Relaxed structures from a DFT study of RhH(CO)3 adsorbed on Rh(111)

They can include metastable forms and reference structures, such as a clean host or a free molecule. Learned potentials proposed many of the starting structures, and made any amorphous part.

A slab (C3HO3Rh65), relaxed in rev-vdW-DF2 with the first 32 atoms held:
72
Lattice="10.7803 0 0 -5.3901 9.336 0 0 0 25" pbc="T T F"
Rh 0 1.556 6
Rh 2.695 1.556 6
Rh 5.39 1.556 6
Rh 8.085 1.556 6
Rh -1.347 3.89 6
Rh 1.347 3.89 6
Rh 4.043 3.89 6
Rh 6.738 3.89 6
Rh -2.695 6.224 6
Rh 0 6.224 6
Rh 2.695 6.224 6
Rh 5.39 6.224 6
Rh -4.043 8.558 6
Rh -1.348 8.558 6
Rh 1.348 8.558 6
Rh 4.043 8.558 6
Rh 1.347 0.778 8.2
Rh 4.043 0.778 8.2
Rh 6.738 0.778 8.2
Rh 9.433 0.778 8.2
Rh 0 3.112 8.2
Rh 2.695 3.112 8.2
Rh 5.39 3.112 8.2
Rh 8.085 3.112 8.2
Rh -1.347 5.446 8.2
Rh 1.347 5.446 8.2
Rh 4.043 5.446 8.2
Rh 6.738 5.446 8.2
Rh -2.695 7.78 8.2
Rh 0 7.78 8.2
Rh 2.695 7.78 8.2
Rh 5.39 7.78 8.2
Rh 2.688 0.001 10.363
Rh 5.386 0.003 10.362
Rh 8.079 0.013 10.377
Rh 10.771 0.007 10.377
Rh 1.329 2.33 10.376
Rh 4.043 2.335 10.368
Rh 6.748 2.334 10.384
Rh 9.41 2.329 10.37
Rh -0.013 4.666 10.36
Rh 2.685 4.665 10.367
Rh 5.391 4.669 10.357
Rh 8.07 4.673 10.354
Rh -1.358 6.995 10.373
Rh 1.339 7.008 10.365
Rh 4.039 7.009 10.365
Rh 6.731 7.001 10.367
Rh 2.698 1.557 12.527
Rh 5.366 1.556 12.53
Rh -1.324 3.897 12.531
Rh 1.347 3.898 12.536
Rh 4.036 3.892 12.533
Rh 0.025 6.236 12.528
Rh 2.685 6.219 12.528
Rh 5.348 6.238 12.524
Rh -4.036 8.547 12.534
Rh 1.326 8.548 12.524
Rh 4.041 8.536 12.525
Rh -1.36 8.556 12.529
Rh 0.023 1.537 12.594
Rh 6.692 3.886 12.602
Rh -2.707 6.249 12.636
Rh 8.07 1.516 12.696
C -2.678 4.662 13.892
H -0.051 1.53 14.408
C 8.05 1.303 14.662
Rh -1.227 2.638 14.831
O 8.202 4.452 15.102
O 7.458 0.69 15.476
C -0.742 2.25 16.613
O -0.407 1.984 17.679

A slab (C3HO3Rh65), relaxed in rev-vdW-DF2 with the first 32 atoms held:
72
Lattice="10.7803 0 0 -5.3901 9.336 0 0 0 25" pbc="T T F"
Rh 0 1.556 6
Rh 2.695 1.556 6
Rh 5.39 1.556 6
Rh 8.085 1.556 6
Rh -1.347 3.89 6
Rh 1.347 3.89 6
Rh 4.043 3.89 6
Rh 6.738 3.89 6
Rh -2.695 6.224 6
Rh 0 6.224 6
Rh 2.695 6.224 6
Rh 5.39 6.224 6
Rh -4.043 8.558 6
Rh -1.348 8.558 6
Rh 1.348 8.558 6
Rh 4.043 8.558 6
Rh 1.347 0.778 8.2
Rh 4.043 0.778 8.2
Rh 6.738 0.778 8.2
Rh 9.433 0.778 8.2
Rh 0 3.112 8.2
Rh 2.695 3.112 8.2
Rh 5.39 3.112 8.2
Rh 8.085 3.112 8.2
Rh -1.347 5.446 8.2
Rh 1.347 5.446 8.2
Rh 4.043 5.446 8.2
Rh 6.738 5.446 8.2
Rh -2.695 7.78 8.2
Rh 0 7.78 8.2
Rh 2.695 7.78 8.2
Rh 5.39 7.78 8.2
Rh -1.351 2.347 10.364
Rh 1.347 2.334 10.363
Rh 4.037 2.336 10.363
Rh 6.726 2.334 10.359
Rh -0.005 4.684 10.37
Rh 2.692 4.674 10.361
Rh 5.39 4.679 10.369
Rh 8.078 4.676 10.354
Rh -4.043 7.004 10.368
Rh -1.353 7.025 10.372
Rh 1.331 7.003 10.383
Rh 4.042 7.007 10.365
Rh -2.691 9.326 10.39
Rh -0.018 9.334 10.385
Rh 2.685 9.332 10.361
Rh 5.388 9.333 10.35
Rh -0.007 1.562 12.528
Rh 2.671 1.593 12.533
Rh 5.395 1.589 12.525
Rh 8.083 1.565 12.524
Rh -1.353 3.879 12.527
Rh 1.351 3.89 12.524
Rh 4.039 3.905 12.531
Rh 6.733 3.856 12.521
Rh -2.698 6.187 12.534
Rh 2.712 6.225 12.535
Rh 1.377 8.571 12.529
Rh 4.009 8.59 12.521
Rh 0.044 6.216 12.587
Rh 5.357 6.223 12.639
Rh -4.077 8.61 12.593
Rh -1.327 8.594 12.768
C -4.049 7.022 13.882
H 0.099 6.46 14.428
C -1.277 9.052 14.563
Rh -1.507 6.651 14.766
O -3.753 7.051 15.077
O 4.168 0.184 15.63
C -1.457 5.025 15.64
O -1.395 3.996 16.155

A slab (C3HO3Rh65), relaxed in rev-vdW-DF2 with the first 32 atoms held:
72
Lattice="10.7803 0 0 -5.3901 9.336 0 0 0 25" pbc="T T F"
Rh 0 1.556 6
Rh 2.695 1.556 6
Rh 5.39 1.556 6
Rh 8.085 1.556 6
Rh -1.347 3.89 6
Rh 1.347 3.89 6
Rh 4.043 3.89 6
Rh 6.738 3.89 6
Rh -2.695 6.224 6
Rh 0 6.224 6
Rh 2.695 6.224 6
Rh 5.39 6.224 6
Rh -4.043 8.558 6
Rh -1.348 8.558 6
Rh 1.348 8.558 6
Rh 4.043 8.558 6
Rh 1.347 0.778 8.2
Rh 4.043 0.778 8.2
Rh 6.738 0.778 8.2
Rh 9.433 0.778 8.2
Rh 0 3.112 8.2
Rh 2.695 3.112 8.2
Rh 5.39 3.112 8.2
Rh 8.085 3.112 8.2
Rh -1.347 5.446 8.2
Rh 1.347 5.446 8.2
Rh 4.043 5.446 8.2
Rh 6.738 5.446 8.2
Rh -2.695 7.78 8.2
Rh 0 7.78 8.2
Rh 2.695 7.78 8.2
Rh 5.39 7.78 8.2
Rh -4.032 7.014 10.347
Rh 4.045 7.006 10.347
Rh 2.691 0.001 10.36
Rh 5.383 0.002 10.367
Rh 8.082 0.001 10.361
Rh 1.343 2.348 10.385
Rh 6.73 2.343 10.365
Rh 9.425 2.335 10.365
Rh 4.032 2.35 10.38
Rh 0.001 4.663 10.381
Rh 2.701 4.678 10.373
Rh 5.394 4.67 10.354
Rh 8.073 4.675 10.367
Rh -1.347 7 10.358
Rh 1.353 6.991 10.377
Rh 5.386 9.33 10.368
Rh -0.019 1.54 12.526
Rh 2.67 1.52 12.525
Rh 5.38 1.528 12.525
Rh 8.07 1.557 12.532
Rh -1.387 3.888 12.527
Rh -0.039 6.236 12.532
Rh 5.369 6.25 12.486
Rh -1.331 8.568 12.523
Rh 1.337 8.554 12.532
Rh 3.989 8.58 12.528
Rh 4.042 3.844 12.627
Rh 1.284 3.865 12.574
Rh 6.733 3.858 12.584
Rh -2.689 6.213 12.617
Rh -4.061 8.579 12.634
Rh 2.684 6.249 12.666
H 5.433 4.033 13.92
C 6.675 6.971 13.904
C 2.852 4.858 14.18
O 1.87 4.274 14.663
Rh 4.616 5.408 14.807
O 6.492 6.802 15.103
C 4.425 4.67 16.542
O 4.32 4.148 17.561

A slab (C3HO3Rh65), relaxed in rev-vdW-DF2 with the first 32 atoms held:
72
Lattice="10.7803 0 0 -5.3901 9.336 0 0 0 25" pbc="T T F"
Rh 0 1.556 6
Rh 2.695 1.556 6
Rh 5.39 1.556 6
Rh 8.085 1.556 6
Rh -1.347 3.89 6
Rh 1.347 3.89 6
Rh 4.043 3.89 6
Rh 6.738 3.89 6
Rh -2.695 6.224 6
Rh 0 6.224 6
Rh 2.695 6.224 6
Rh 5.39 6.224 6
Rh -4.043 8.558 6
Rh -1.348 8.558 6
Rh 1.348 8.558 6
Rh 4.043 8.558 6
Rh 1.347 0.778 8.2
Rh 4.043 0.778 8.2
Rh 6.738 0.778 8.2
Rh 9.433 0.778 8.2
Rh 0 3.112 8.2
Rh 2.695 3.112 8.2
Rh 5.39 3.112 8.2
Rh 8.085 3.112 8.2
Rh -1.347 5.446 8.2
Rh 1.347 5.446 8.2
Rh 4.043 5.446 8.2
Rh 6.738 5.446 8.2
Rh -2.695 7.78 8.2
Rh 0 7.78 8.2
Rh 2.695 7.78 8.2
Rh 5.39 7.78 8.2
Rh -1.35 2.337 10.361
Rh 1.34 2.334 10.366
Rh 4.032 2.333 10.363
Rh 6.728 2.341 10.362
Rh -0.009 4.68 10.366
Rh 2.69 4.675 10.36
Rh 5.387 4.68 10.381
Rh 8.082 4.671 10.362
Rh -4.044 7.017 10.358
Rh -1.347 7.012 10.355
Rh 1.342 7.009 10.361
Rh 4.044 7.008 10.386
Rh -5.382 9.334 10.373
Rh -2.706 9.329 10.372
Rh -0.005 9.334 10.363
Rh 2.703 9.33 10.388
Rh -0.007 1.59 12.525
Rh 2.682 1.559 12.53
Rh 5.368 1.561 12.528
Rh 8.055 1.587 12.524
Rh -1.348 3.861 12.524
Rh 1.34 3.898 12.528
Rh 4.012 3.879 12.527
Rh -2.676 6.205 12.527
Rh 2.66 6.219 12.529
Rh 1.343 8.585 12.523
Rh 6.734 3.884 12.58
Rh 0.024 6.216 12.635
Rh 5.348 6.203 12.584
Rh -1.362 8.597 12.611
Rh 3.977 8.598 12.575
Rh -4.082 8.573 12.658
H 6.209 5.212 13.881
C -1.351 6.986 13.91
C 5.637 8.049 14.293
Rh 6.904 6.66 14.794
O 4.633 8.541 14.781
O -1.567 6.987 15.117
C 6.157 6.311 16.49
O 5.649 6.046 17.487

A slab (C3HO3Rh65), relaxed in rev-vdW-DF2 with the first 32 atoms held:
72
Lattice="10.7803 0 0 -5.3901 9.336 0 0 0 25" pbc="T T F"
Rh 0 1.556 6
Rh 2.695 1.556 6
Rh 5.39 1.556 6
Rh 8.085 1.556 6
Rh -1.347 3.89 6
Rh 1.347 3.89 6
Rh 4.043 3.89 6
Rh 6.738 3.89 6
Rh -2.695 6.224 6
Rh 0 6.224 6
Rh 2.695 6.224 6
Rh 5.39 6.224 6
Rh -4.043 8.558 6
Rh -1.348 8.558 6
Rh 1.348 8.558 6
Rh 4.043 8.558 6
Rh 1.347 0.778 8.2
Rh 4.043 0.778 8.2
Rh 6.738 0.778 8.2
Rh 9.433 0.778 8.2
Rh 0 3.112 8.2
Rh 2.695 3.112 8.2
Rh 5.39 3.112 8.2
Rh 8.085 3.112 8.2
Rh -1.347 5.446 8.2
Rh 1.347 5.446 8.2
Rh 4.043 5.446 8.2
Rh 6.738 5.446 8.2
Rh -2.695 7.78 8.2
Rh 0 7.78 8.2
Rh 2.695 7.78 8.2
Rh 5.39 7.78 8.2
Rh -0.007 0.018 10.379
Rh 2.682 0.011 10.365
Rh 5.383 0.002 10.36
Rh 8.085 0.009 10.364
Rh -1.345 2.343 10.396
Rh 1.327 2.339 10.388
Rh 4.026 2.336 10.365
Rh 6.741 2.337 10.362
Rh -2.687 4.661 10.38
Rh -0.009 4.658 10.391
Rh 2.683 4.667 10.362
Rh 5.385 4.667 10.365
Rh -1.348 6.995 10.364
Rh 1.335 6.997 10.365
Rh 4.033 7.007 10.364
Rh 6.733 7.006 10.364
Rh 2.708 1.542 12.538
Rh 8.041 1.544 12.526
Rh 5.379 1.555 12.524
Rh 1.39 3.917 12.548
Rh 4.047 3.896 12.528
Rh 6.699 3.894 12.527
Rh -2.715 6.249 12.524
Rh 2.694 6.234 12.528
Rh 5.378 6.228 12.525
Rh -0.014 6.255 12.537
Rh -4.04 8.544 12.525
Rh 4.022 8.54 12.524
Rh -1.353 8.563 12.526
Rh 1.332 8.56 12.527
Rh -0.01 1.509 12.674
Rh -1.408 3.921 12.679
H 1.681 4.107 14.175
C -0.235 1.243 14.645
C -1.726 3.927 14.658
Rh 0.131 3.202 14.825
O 10.3 0.352 15.378
O 8.186 4.214 15.402
C 0.335 3.299 16.707
O 0.44 3.345 17.852
